Relaxed crystal structures

TiMoS4 (P-3m1), relaxed in rev-vdW-DF2:
{"group": "P-3m1", "cell": {"a": 3.262, "c": 23.591}, "sites": [["Ti", "2c", 0, 0, 0.1223], ["Mo", "2c", 0, 0, 0.372], ["S", "2d", "1/3", "2/3", 0.0597], ["S", "2d", "1/3", "2/3", 0.815], ["S", "2d", "1/3", "2/3", 0.3068], ["S", "2d", "1/3", "2/3", 0.4371]]}

ZrMoTe2S2 (P-3m1), relaxed in rev-vdW-DF2:
{"group": "P-3m1", "cell": {"a": 3.597, "c": 25.546}, "sites": [["Zr", "2c", 0, 0, 0.1147], ["Mo", "2c", 0, 0, 0.3641], ["S", "2d", "1/3", "2/3", 0.0566], ["S", "2d", "1/3", "2/3", 0.8265], ["Te", "2d", "1/3", "2/3", 0.2938], ["Te", "2d", "1/3", "2/3", 0.4338]]}

HfMoTe2Se2 (P-3m1), relaxed in rev-vdW-DF2:
{"group": "P-3m1", "cell": {"a": 3.639, "c": 26.24}, "sites": [["Hf", "2c", 0, 0, 0.1188], ["Mo", "2c", 0, 0, 0.3685], ["Se", "2d", "1/3", "2/3", 0.0569], ["Se", "2d", "1/3", "2/3", 0.819], ["Te", "2d", "1/3", "2/3", 0.3007], ["Te", "2d", "1/3", "2/3", 0.436]]}

HfMoTeSe3 (P-3m1), relaxed in rev-vdW-DF2:
{"group": "P-3m1", "cell": {"a": 3.571, "c": 25.787}, "sites": [["Hf", "2c", 0, 0, 0.1217], ["Mo", "2c", 0, 0, 0.3601], ["Se", "2d", "1/3", "2/3", 0.0575], ["Se", "2d", "1/3", "2/3", 0.814], ["Se", "2d", "1/3", "2/3", 0.2992], ["Te", "2d", "1/3", "2/3", 0.4304]]}

ZrMoTeSeS2 (P-3m1), relaxed in rev-vdW-DF2:
{"group": "P-3m1", "cell": {"a": 3.534, "c": 25.105}, "sites": [["Zr", "2c", 0, 0, 0.1172], ["Mo", "2c", 0, 0, 0.3549], ["S", "2d", "1/3", "2/3", 0.0569], ["S", "2d", "1/3", "2/3", 0.822], ["Se", "2d", "1/3", "2/3", 0.292], ["Te", "2d", "1/3", "2/3", 0.4277]]}

MoSiSe4 (P-3m1), relaxed in vdW-DF-cx:
{"group": "P-3m1", "cell": {"a": 3.389, "c": 24.933}, "sites": [["Si", "2c", 0, 0, 0.1236], ["Mo", "2c", 0, 0, 0.3731], ["Se", "2d", "1/3", "2/3", 0.065], ["Se", "2d", "1/3", "2/3", 0.8177], ["Se", "2d", "1/3", "2/3", 0.3074], ["Se", "2d", "1/3", "2/3", 0.4387]]}

TiMoTeSeS2 (P-3m1), relaxed in rev-vdW-DF2:
{"group": "P-3m1", "cell": {"a": 3.411, "c": 24.878}, "sites": [["Ti", "2c", 0, 0, 0.113], ["Mo", "2c", 0, 0, 0.3495], ["S", "2d", "1/3", "2/3", 0.0563], ["S", "2d", "1/3", "2/3", 0.8298], ["Se", "2d", "1/3", "2/3", 0.2845], ["Te", "2d", "1/3", "2/3", 0.425]]}

HfMoTe2S2 (P-3m1), relaxed in rev-vdW-DF2:
{"group": "P-3m1", "cell": {"a": 3.579, "c": 25.774}, "sites": [["Hf", "2c", 0, 0, 0.1138], ["Mo", "2c", 0, 0, 0.3633], ["S", "2d", "1/3", "2/3", 0.0567], ["S", "2d", "1/3", "2/3", 0.8287], ["Te", "2d", "1/3", "2/3", 0.2935], ["Te", "2d", "1/3", "2/3", 0.4329]]}

BiS (P-3m1), relaxed in vdW-DF-cx:
{"group": "P-3m1", "cell": {"a": 4.095, "c": 22.144}, "sites": [["Bi", "2c", 0, 0, 0.1201], ["Bi", "2d", "1/3", "2/3", 0.2818], ["Bi", "2d", "1/3", "2/3", 0.5422], ["S", "2c", 0, 0, 0.3475], ["S", "2d", "1/3", "2/3", 0.0574], ["S", "2d", "1/3", "2/3", 0.7972]]}

Bi2SbS3 (P-3m1), relaxed in vdW-DF-cx:
{"group": "P-3m1", "cell": {"a": 4.069, "c": 22.036}, "sites": [["Bi", "2c", 0, 0, 0.1222], ["Bi", "2d", "1/3", "2/3", 0.2867], ["Sb", "2d", "1/3", "2/3", 0.5369], ["S", "2c", 0, 0, 0.3525], ["S", "2d", "1/3", "2/3", 0.0582], ["S", "2d", "1/3", "2/3", 0.7945]]}

GeMoSe4 (P-3m1), relaxed in vdW-DF-cx:
{"group": "P-3m1", "cell": {"a": 3.433, "c": 24.901}, "sites": [["Ge", "2c", 0, 0, 0.1242], ["Mo", "2c", 0, 0, 0.375], ["Se", "2d", "1/3", "2/3", 0.0613], ["Se", "2d", "1/3", "2/3", 0.813], ["Se", "2d", "1/3", "2/3", 0.3097], ["Se", "2d", "1/3", "2/3", 0.4401]]}

HfMoTe2SeS (P-3m1), relaxed in rev-vdW-DF2:
{"group": "P-3m1", "cell": {"a": 3.61, "c": 26.051}, "sites": [["Hf", "2c", 0, 0, 0.1112], ["Mo", "2c", 0, 0, 0.3658], ["S", "2d", "1/3", "2/3", 0.0562], ["Se", "2d", "1/3", "2/3", 0.8249], ["Te", "2d", "1/3", "2/3", 0.2972], ["Te", "2d", "1/3", "2/3", 0.4342]]}
